Relaxed structures: Sr(111) on C-ended Ti3AlC(001) (antiperovskite structure)

The metal film is strained to fit the substrate, and the learned potential PET-MAD placed it. DFT then relaxed the substrate's upper half and the film's two nearest planes, with the rest of the film rigid.

The strained film alone (36 Sr atoms), relaxed in r2SCAN+rVV10:
36
Lattice="-8.3208 8.3208 0 -4.1604 -12.4811 0 0 0 30.5627" pbc="T T F"
Sr -2.998 -8.145 14.498
Sr -5.891 -5.486 14.51
Sr -1.692 -4.029 14.48
Sr -8.6 -2.597 14.495
Sr -4.494 -1.312 14.463
Sr -0.282 0.109 14.507
Sr -7.127 1.597 14.545
Sr -3.005 2.862 14.515
Sr -5.811 5.692 14.53
Sr -5.573 -7.948 17.949
Sr -4.201 -3.805 17.932
Sr -11.148 -2.401 17.932
Sr -2.833 0.335 17.925
Sr -8.358 5.898 17.942
Sr -8.358 -5.147 17.96
Sr -6.97 -1.01 17.95
Sr -9.724 1.766 17.954
Sr -5.541 3.17 17.987
Sr -5.324 -10.459 21.446
Sr -8.098 -7.686 21.446
Sr -3.937 -6.299 21.446
Sr -10.871 -4.912 21.446
Sr -6.711 -3.526 21.446
Sr -2.55 -2.139 21.446
Sr -9.484 -0.752 21.446
Sr -5.324 0.635 21.446
Sr -8.098 3.408 21.446
Sr -3.475 -8.611 24.948
Sr -6.248 -5.837 24.948
Sr -2.088 -4.45 24.948
Sr -9.022 -3.063 24.948
Sr -4.862 -1.677 24.948
Sr -0.701 -0.29 24.948
Sr -7.635 1.097 24.948
Sr -3.475 2.484 24.948
Sr -6.248 5.257 24.948

The substrate's slab alone (16 Al, 16 C and 48 Ti atoms), relaxed in r2SCAN+rVV10:
80
Lattice="-8.3208 8.3208 0 -4.1604 -12.4811 0 0 0 30.5627" pbc="T T F"
Ti -6.241 -6.241 5.5
Ti -2.081 -6.241 5.5
Ti -10.401 -2.08 5.5
Ti -6.241 -2.08 5.5
Ti -2.081 -2.08 5.5
Ti -6.241 2.08 5.5
Ti -2.081 2.08 5.5
Ti -6.241 6.24 5.5
Al -4.16 -8.321 5.611
Al -8.321 -4.16 5.611
Al -4.16 -4.16 5.611
Al -8.321 0 5.611
Al -4.16 0 5.611
Al 0 0 5.611
Al -8.321 4.161 5.611
Al -4.16 4.16 5.611
Ti -4.16 -10.401 7.549
Ti -6.241 -8.321 7.549
Ti -8.321 -6.241 7.549
C -6.241 -6.241 7.549
Ti -4.16 -6.241 7.549
C -2.08 -6.241 7.549
Ti -10.401 -4.16 7.549
Ti -6.241 -4.16 7.549
Ti -2.08 -4.16 7.549
C -10.401 -2.08 7.549
Ti -8.321 -2.08 7.549
C -6.241 -2.08 7.549
Ti -4.16 -2.08 7.549
C -2.08 -2.08 7.549
Ti -10.401 0 7.549
Ti -6.241 0 7.549
Ti -2.08 0 7.549
Ti -8.321 2.08 7.549
C -6.241 2.08 7.549
Ti -4.16 2.08 7.549
C -2.08 2.08 7.549
Ti -6.241 4.16 7.549
Ti -8.321 6.24 7.549
C -6.241 6.24 7.549
Al -4.161 -8.321 9.636
Ti -6.241 -6.241 9.615
Ti -2.081 -6.241 9.615
Al -8.321 -4.161 9.636
Al -4.161 -4.161 9.636
Ti -10.401 -2.081 9.615
Ti -6.241 -2.08 9.615
Ti -2.081 -2.081 9.615
Al -8.321 0 9.636
Al -4.161 0 9.636
Al 0 0 9.636
Ti -6.241 2.08 9.615
Ti -2.081 2.08 9.615
Al -8.321 4.16 9.636
Al -4.161 4.16 9.636
Ti -6.241 6.24 9.615
Ti -4.161 -10.401 11.552
Ti -6.241 -8.321 11.551
Ti -8.322 -6.241 11.552
Ti -4.161 -6.241 11.552
Ti -10.402 -4.161 11.551
Ti -6.241 -4.161 11.551
Ti -2.081 -4.161 11.551
Ti -8.322 -2.081 11.552
Ti -4.161 -2.081 11.552
Ti -10.402 0 11.551
Ti -6.241 0 11.551
Ti -2.081 0 11.551
Ti -8.322 2.08 11.552
Ti -4.161 2.08 11.552
Ti -6.241 4.16 11.551
Ti -8.322 6.24 11.552
C -6.241 -6.241 11.862
C -2.081 -6.241 11.862
C -10.402 -2.08 11.862
C -6.241 -2.081 11.862
C -2.081 -2.081 11.862
C -6.241 2.08 11.862
C -2.081 2.08 11.862
C -6.241 6.24 11.862

The strained film alone (36 Sr atoms), relaxed in r2SCAN+rVV10:
36
Lattice="-8.3208 8.3208 0 -4.1604 -12.4811 0 0 0 30.5627" pbc="T T F"
Sr -4.128 -12.041 14.16
Sr -6.901 -9.267 14.16
Sr -2.741 -7.88 14.16
Sr -9.675 -6.494 14.16
Sr -5.514 -5.107 14.16
Sr -1.354 -3.72 14.16
Sr -8.288 -2.333 14.16
Sr -4.128 -0.946 14.16
Sr -6.901 1.827 14.16
Sr -5.261 -7.635 17.56
Sr -8.035 -4.861 17.56
Sr -3.875 -3.474 17.56
Sr -10.809 -2.087 17.56
Sr -6.648 -0.701 17.56
Sr -2.488 0.686 17.56
Sr -9.422 2.073 17.56
Sr -5.261 3.46 17.56
Sr -8.035 6.233 17.56
Sr -5.017 -10.172 21.053
Sr -7.791 -7.399 21.053
Sr -3.63 -6.012 21.053
Sr -10.564 -4.625 21.053
Sr -6.404 -3.238 21.053
Sr -2.244 -1.852 21.053
Sr -9.178 -0.465 21.053
Sr -5.017 0.922 21.053
Sr -7.791 3.696 21.053
Sr -3.168 -8.323 24.555
Sr -5.942 -5.55 24.555
Sr -1.781 -4.163 24.555
Sr -8.715 -2.776 24.555
Sr -4.555 -1.389 24.555
Sr -0.395 -0.003 24.555
Sr -7.329 1.384 24.555
Sr -3.168 2.771 24.555
Sr -5.942 5.545 24.555
